Relaxed structures: R-3m Bi2GeTe4(0001) on C2/c BiVO4(010)

5 cells of Bi2GeTe4(0001) on 3 of BiVO4(010), with [10-10] along [102]; the film is strained by +0.1% and −3.6% in the plane and +2.4% along its normal. The learned potential PET-MAD placed the film on the substrate, for up to three pairs of terminations. DFT then relaxed up to 6 Å on each side of the interface, with the rest of the substrate held and the rest of the film rigid, and the same atoms of each slab alone.

The interface (44 Bi, 10 Ge, 96 O, 40 Te and 24 V atoms), relaxed in r2SCAN+rVV10:
214
Lattice="5.112 5.1177 0 -10.2192 5.1177 0 0 0 64" pbc="T T F"
O -4.593 3.979 6.884
O 0.517 3.979 6.884
O -8.202 6.263 6.879
O -3.092 6.263 6.879
O 2.019 6.263 6.879
O -4.592 9.097 6.884
V -8.943 5.119 7.821
V -3.833 5.119 7.821
V 1.277 5.119 7.821
Bi -1.269 2.562 7.855
Bi -6.378 7.68 7.855
Bi -1.268 7.68 7.855
O -0.035 0.831 8.727
O -7.614 4.291 8.708
O -2.504 4.291 8.708
O 2.606 4.291 8.708
O -5.144 5.949 8.727
O -0.033 5.949 8.727
O -2.525 1.801 9.667
O -5.131 3.322 9.66
O -0.02 3.321 9.66
O -7.634 6.919 9.667
O -2.524 6.919 9.667
O -5.129 8.439 9.66
V -3.831 2.558 10.562
V 1.279 2.558 10.562
Bi -6.384 5.117 10.564
Bi -1.274 5.117 10.564
Bi 3.837 5.117 10.564
V -3.83 7.675 10.562
O 0.594 1.327 11.508
O -3.151 3.794 11.502
O 1.96 3.794 11.502
O -4.515 6.445 11.508
O 0.595 6.445 11.508
O -3.149 8.912 11.502
O -1.99 1.288 12.61
O -5.674 3.829 12.61
O -0.564 3.829 12.61
O -7.099 6.406 12.61
O -1.988 6.406 12.61
O -5.672 8.947 12.61
V -1.277 2.559 13.532
Bi -8.942 5.118 13.527
Bi -3.831 5.118 13.527
Bi 1.279 5.118 13.527
V -6.386 7.677 13.532
V -1.275 7.677 13.532
O 0 1.835 14.448
O -2.554 3.282 14.448
O 2.557 3.282 14.448
O -5.109 6.953 14.448
O 0.002 6.953 14.448
O -2.552 8.4 14.448
O -5.109 4.394 15.487
O 0.001 4.394 15.487
O -7.663 5.841 15.487
O -2.553 5.841 15.487
O 2.557 5.841 15.487
O -5.108 9.512 15.487
Bi -3.832 2.559 16.408
Bi 1.278 2.559 16.408
V -6.386 5.118 16.403
V -1.276 5.118 16.403
V 3.834 5.118 16.403
Bi -3.83 7.677 16.408
O -0.564 1.271 17.325
O -7.1 3.847 17.325
O -1.989 3.847 17.325
O 3.121 3.847 17.325
O -5.673 6.388 17.325
O -0.563 6.388 17.325
O -4.544 3.847 18.392
O 0.566 3.847 18.392
O -8.228 6.388 18.392
O -3.118 6.388 18.392
O 1.992 6.388 18.392
O -4.543 8.965 18.392
Bi -1.277 2.559 19.309
V -8.942 5.118 19.314
V -3.831 5.118 19.314
V 1.279 5.118 19.314
Bi -6.386 7.677 19.309
Bi -1.275 7.677 19.309
O 0.001 0.724 20.23
O -7.665 4.394 20.23
O -2.554 4.394 20.23
O 2.556 4.394 20.23
O -5.108 5.841 20.23
O 0.002 5.841 20.23
O -2.555 1.835 21.269
O -5.109 3.282 21.269
O 0.001 3.282 21.269
O -7.664 6.953 21.269
O -2.553 6.953 21.269
O -5.107 8.4 21.269
V -3.832 2.559 22.185
V 1.278 2.559 22.185
Bi -6.386 5.118 22.19
Bi -1.276 5.118 22.19
Bi 3.834 5.118 22.19
V -3.83 7.676 22.185
O 0.565 1.288 23.107
O -3.119 3.83 23.107
O 1.992 3.83 23.107
O -4.543 6.406 23.107
O 0.567 6.406 23.107
O -3.117 8.947 23.107
O -1.972 1.321 24.203
O -5.704 3.791 24.232
O -0.59 3.795 24.218
O -7.076 6.437 24.212
O -1.956 6.444 24.215
O -5.71 8.903 24.234
Bi -8.943 5.122 25.149
Bi 1.284 5.121 25.136
V -1.274 2.55 25.151
Bi -3.818 5.121 25.151
V -6.386 7.661 25.17
V -1.268 7.668 25.17
O 0.019 1.797 26.043
O -2.559 3.328 26.067
O 2.538 3.331 26.073
O -5.071 6.924 26.059
O 0.038 6.916 26.057
O -2.575 8.443 26.073
O -7.662 5.965 26.942
O -5.024 4.298 27.018
O 0.097 4.295 27.037
O -2.553 5.955 26.981
O 2.534 5.957 26.975
O -5.029 9.429 27.065
Bi -3.77 2.574 27.883
Bi 1.328 2.592 27.881
V -6.383 5.117 27.852
V -1.253 5.121 27.889
V 3.803 5.099 27.897
Bi -3.773 7.704 27.878
O 2.981 3.93 28.798
O -7.18 3.965 28.782
O -2.033 3.976 28.826
O -5.696 6.242 28.845
O -0.538 6.263 28.849
O -0.66 1.098 28.904
Te -3.392 1.993 31.528
Te 0.722 3.006 31.526
Te -5.384 9.101 31.546
Te -6.472 5.033 31.633
Te -2.423 6.101 31.55
Bi -1.013 1.256 33.279
Bi -4.099 4.355 33.345
Bi -0.021 5.382 33.288
Bi -7.146 7.41 33.332
Bi -3.08 8.426 33.356
Te -1.722 3.61 35.44
Te 2.334 4.671 35.436
Te -8.915 5.684 35.453
Te -4.824 6.673 35.472
Te -0.708 7.69 35.464
Ge -3.486 1.876 37.124
Ge 0.603 2.899 37.124
Ge -6.551 4.947 37.124
Ge -2.462 5.97 37.124
Ge -5.527 9.041 37.124
Te -1.106 1.185 38.799
Te -4.171 4.256 38.799
Te -0.083 5.279 38.799
Te -7.237 7.327 38.799
Te -3.148 8.35 38.799
Bi -1.795 3.568 40.929
Bi 2.294 4.591 40.929
Bi -8.949 5.615 40.929
Bi -4.86 6.639 40.929
Bi -0.772 7.662 40.929
Te -3.514 1.844 42.71
Te 0.575 2.867 42.71
Te -6.579 4.914 42.71
Te -2.49 5.938 42.71
Te -5.555 9.008 42.71
Te -1.065 1.226 45.957
Te -4.13 4.296 45.957
Te -0.041 5.32 45.957
Te -7.195 7.367 45.957
Te -3.106 8.39 45.957
Bi -1.765 3.597 47.741
Bi 2.324 4.62 47.741
Bi -8.919 5.644 47.741
Bi -4.83 6.668 47.741
Bi -0.742 7.691 47.741
Te -3.472 1.885 49.871
Te 0.616 2.908 49.871
Te -6.538 4.955 49.871
Te -2.449 5.979 49.871
Te -5.514 9.049 49.871
Ge -1.101 1.194 51.547
Ge -4.166 4.264 51.547
Ge -0.077 5.288 51.547
Ge -7.231 7.335 51.547
Ge -3.143 8.358 51.547
Te -1.804 3.554 53.207
Te 2.285 4.578 53.207
Te -8.958 5.601 53.207
Te -4.869 6.625 53.207
Te -0.78 7.648 53.207
Bi -3.53 1.824 55.348
Bi 0.559 2.848 55.348
Bi -6.595 4.895 55.348
Bi -2.506 5.918 55.348
Bi -5.572 8.989 55.348
Te -1.168 1.115 57.122
Te -4.234 4.186 57.122
Te -0.145 5.209 57.122
Te -7.299 7.256 57.122
Te -3.21 8.28 57.122

The strained slab of R-3m Bi2GeTe4(0001) alone (20 Bi, 10 Ge and 40 Te atoms), relaxed in r2SCAN+rVV10:
70
Lattice="5.112 5.1177 0 -10.2192 5.1177 0 0 0 40.32" pbc="T T F"
Te -3.4 1.969 7.378
Te 0.689 2.992 7.378
Te -6.465 5.039 7.378
Te -2.377 6.063 7.378
Te -5.442 9.133 7.378
Bi -1.043 1.258 9.147
Bi -4.108 4.328 9.146
Bi -0.02 5.352 9.146
Bi -7.174 7.399 9.146
Bi -3.085 8.422 9.146
Te -1.751 3.615 11.279
Te 2.338 4.639 11.278
Te -8.905 5.662 11.279
Te -4.816 6.686 11.279
Te -0.727 7.709 11.278
Ge -3.49 1.873 12.952
Ge 0.598 2.897 12.952
Ge -6.556 4.944 12.952
Ge -2.467 5.967 12.952
Ge -5.532 9.038 12.952
Te -1.111 1.183 14.627
Te -4.176 4.253 14.627
Te -0.087 5.277 14.627
Te -7.241 7.324 14.627
Te -3.153 8.347 14.627
Bi -1.8 3.565 16.758
Bi 2.289 4.589 16.758
Bi -8.954 5.612 16.758
Bi -4.865 6.636 16.758
Bi -0.776 7.659 16.758
Te -3.518 1.841 18.538
Te 0.57 2.864 18.538
Te -6.584 4.912 18.538
Te -2.495 5.935 18.538
Te -5.56 9.006 18.538
Te -1.069 1.223 21.785
Te -4.134 4.294 21.785
Te -0.046 5.317 21.785
Te -7.2 7.364 21.785
Te -3.111 8.388 21.785
Bi -1.77 3.594 23.57
Bi 2.319 4.618 23.57
Bi -8.924 5.641 23.57
Bi -4.835 6.665 23.57
Bi -0.746 7.688 23.57
Te -3.477 1.882 25.7
Te 0.612 2.905 25.7
Te -6.542 4.952 25.7
Te -2.454 5.976 25.7
Te -5.519 9.046 25.7
Ge -1.106 1.191 27.376
Ge -4.171 4.261 27.376
Ge -0.082 5.285 27.376
Ge -7.236 7.332 27.376
Ge -3.147 8.356 27.376
Te -1.808 3.551 29.035
Te 2.28 4.575 29.035
Te -8.962 5.598 29.035
Te -4.874 6.622 29.035
Te -0.785 7.646 29.035
Bi -3.534 1.821 31.177
Bi 0.554 2.845 31.177
Bi -6.6 4.892 31.177
Bi -2.511 5.916 31.177
Bi -5.576 8.986 31.177
Te -1.173 1.113 32.951
Te -4.238 4.183 32.951
Te -0.15 5.207 32.951
Te -7.303 7.254 32.951
Te -3.215 8.277 32.951

The interface (44 Bi, 10 Ge, 96 O, 40 Te and 24 V atoms), relaxed in r2SCAN+rVV10:
214
Lattice="5.112 5.1177 0 -10.2192 5.1177 0 0 0 64" pbc="T T F"
O -2.704 1.825 6.93
O -7.813 6.943 6.93
O -2.702 6.943 6.93
O -4.987 3.328 6.959
O 0.123 3.328 6.959
O -4.986 8.445 6.959
V -3.836 2.559 7.885
V 1.275 2.559 7.885
Bi -6.378 5.098 7.916
Bi -1.267 5.098 7.916
Bi 3.843 5.098 7.916
V -3.834 7.677 7.885
O 0.452 1.229 8.771
O -3 3.873 8.782
O 2.111 3.873 8.782
O -4.657 6.346 8.771
O 0.453 6.346 8.771
O -2.998 8.99 8.782
O -2.035 1.259 9.727
O -5.629 3.86 9.728
O -0.518 3.86 9.728
O -7.144 6.377 9.727
O -2.034 6.377 9.727
O -5.627 8.977 9.728
V -1.28 2.558 10.627
Bi -8.939 5.119 10.631
Bi -3.829 5.119 10.631
Bi 1.282 5.119 10.631
V -6.389 7.675 10.627
V -1.278 7.675 10.627
O -0.042 1.871 11.567
O -2.513 3.245 11.572
O 2.597 3.245 11.572
O -5.151 6.989 11.567
O -0.04 6.989 11.567
O -2.512 8.363 11.572
O -5.109 4.394 12.659
O 0.001 4.394 12.659
O -7.663 5.841 12.659
O -2.553 5.841 12.659
O 2.557 5.841 12.659
O -5.108 9.512 12.659
Bi -3.832 2.559 13.58
Bi 1.278 2.559 13.58
V -6.386 5.118 13.575
V -1.276 5.118 13.575
V 3.834 5.118 13.575
Bi -3.83 7.677 13.58
O -0.564 1.271 14.497
O -7.1 3.847 14.497
O -1.989 3.847 14.497
O 3.121 3.847 14.497
O -5.673 6.388 14.497
O -0.563 6.388 14.497
O -4.544 3.847 15.565
O 0.566 3.847 15.565
O -8.228 6.388 15.565
O -3.118 6.388 15.565
O 1.992 6.388 15.565
O -4.543 8.965 15.565
Bi -1.277 2.559 16.482
V -8.942 5.118 16.486
V -3.831 5.118 16.486
V 1.279 5.118 16.486
Bi -6.386 7.677 16.482
Bi -1.275 7.677 16.482
O 0.001 0.724 17.403
O -7.665 4.394 17.403
O -2.554 4.394 17.403
O 2.556 4.394 17.403
O -5.108 5.841 17.403
O 0.002 5.841 17.403
O -2.555 1.835 18.441
O -5.109 3.282 18.441
O 0.001 3.282 18.441
O -7.664 6.953 18.441
O -2.553 6.953 18.441
O -5.107 8.4 18.441
V -3.832 2.559 19.357
V 1.278 2.559 19.357
Bi -6.386 5.118 19.362
Bi -1.276 5.118 19.362
Bi 3.834 5.118 19.362
V -3.83 7.676 19.357
O 0.565 1.288 20.279
O -3.119 3.83 20.279
O 1.992 3.83 20.279
O -4.543 6.406 20.279
O 0.567 6.406 20.279
O -3.117 8.947 20.279
O -1.99 1.288 21.347
O -5.674 3.829 21.347
O -0.564 3.829 21.347
O -7.099 6.406 21.347
O -1.988 6.406 21.347
O -5.672 8.947 21.347
V -1.277 2.559 22.269
Bi -8.942 5.118 22.264
Bi -3.831 5.118 22.264
Bi 1.279 5.118 22.264
V -6.386 7.677 22.269
V -1.275 7.677 22.269
O 0 1.835 23.185
O -2.554 3.282 23.185
O 2.557 3.282 23.185
O -5.109 6.953 23.185
O 0.002 6.953 23.185
O -2.552 8.4 23.185
O -5.149 4.424 24.268
O -0.043 4.429 24.265
O -7.624 5.808 24.283
O -2.509 5.802 24.292
O 2.605 5.8 24.286
O -5.151 9.545 24.274
Bi -3.844 2.566 25.205
Bi 1.271 2.569 25.198
V -6.38 5.122 25.216
V -1.266 5.122 25.227
V 3.845 5.124 25.23
Bi -3.838 7.685 25.223
O -0.52 1.316 26.112
O -7.155 3.836 26.132
O -2.059 3.828 26.132
O 3.067 3.824 26.134
O -5.639 6.42 26.115
O -0.535 6.433 26.113
O -4.672 3.816 27.033
O 0.405 3.862 27.006
O -4.673 8.958 27.029
O -8.137 6.504 27.108
O -3.04 6.497 27.122
O 2.11 6.471 27.09
Bi -1.31 2.638 27.935
V -8.944 5.123 27.941
V -3.842 5.116 27.947
V 1.271 5.127 27.926
Bi -6.435 7.725 27.947
Bi -1.303 7.751 27.96
O 2.393 4.276 28.845
O 0.146 0.687 28.923
O -7.775 4.337 28.858
O -2.673 4.329 28.865
O -4.997 5.763 28.922
O 0.163 5.853 28.906
Te -4.701 3.321 31.498
Te -0.604 4.311 31.542
Te -7.74 6.471 31.498
Te -3.659 7.461 31.496
Te 3.475 5.421 31.569
Bi -5.39 5.713 33.239
Bi -2.328 2.635 33.331
Bi 1.756 3.667 33.297
Bi -1.307 6.738 33.285
Bi -4.365 9.818 33.284
Te 0.013 1.917 35.422
Te -7.119 3.964 35.4
Te -3.058 5.004 35.435
Te 1.023 6.013 35.44
Te -6.087 8.062 35.404
Ge -4.785 3.249 37.09
Ge -0.697 4.273 37.09
Ge 3.392 5.296 37.09
Ge -7.851 6.32 37.09
Ge -3.762 7.343 37.09
Te -2.406 2.559 38.765
Te 1.683 3.582 38.765
Te -5.471 5.629 38.765
Te -1.382 6.653 38.765
Te -4.448 9.724 38.765
Bi -0.03 1.871 40.896
Bi -7.184 3.918 40.896
Bi -3.095 4.941 40.896
Bi 0.994 5.965 40.896
Bi -6.16 8.012 40.896
Te -4.814 3.217 42.676
Te -0.725 4.241 42.676
Te 3.364 5.264 42.676
Te -7.879 6.288 42.676
Te -3.79 7.311 42.676
Te -2.364 2.599 45.923
Te 1.724 3.623 45.923
Te -5.43 5.67 45.923
Te -1.341 6.693 45.923
Te -4.406 9.764 45.923
Bi 0 1.9 47.708
Bi -7.154 3.947 47.708
Bi -3.065 4.97 47.708
Bi 1.024 5.994 47.708
Bi -6.13 8.041 47.708
Te -4.772 3.258 49.838
Te -0.684 4.282 49.838
Te 3.405 5.305 49.838
Te -7.838 6.329 49.838
Te -3.749 7.352 49.838
Ge -2.401 2.567 51.514
Ge 1.688 3.591 51.514
Ge -5.466 5.638 51.514
Ge -1.377 6.661 51.514
Ge -4.443 9.732 51.514
Te -0.038 1.857 53.173
Te -7.192 3.904 53.173
Te -3.104 4.928 53.173
Te 0.985 5.951 53.173
Te -6.169 7.998 53.173
Bi -4.83 3.198 55.315
Bi -0.741 4.221 55.315
Bi 3.348 5.245 55.315
Bi -7.895 6.268 55.315
Bi -3.806 7.292 55.315
Te -2.468 2.489 57.089
Te 1.62 3.512 57.089
Te -5.533 5.559 57.089
Te -1.445 6.583 57.089
Te -4.51 9.653 57.089
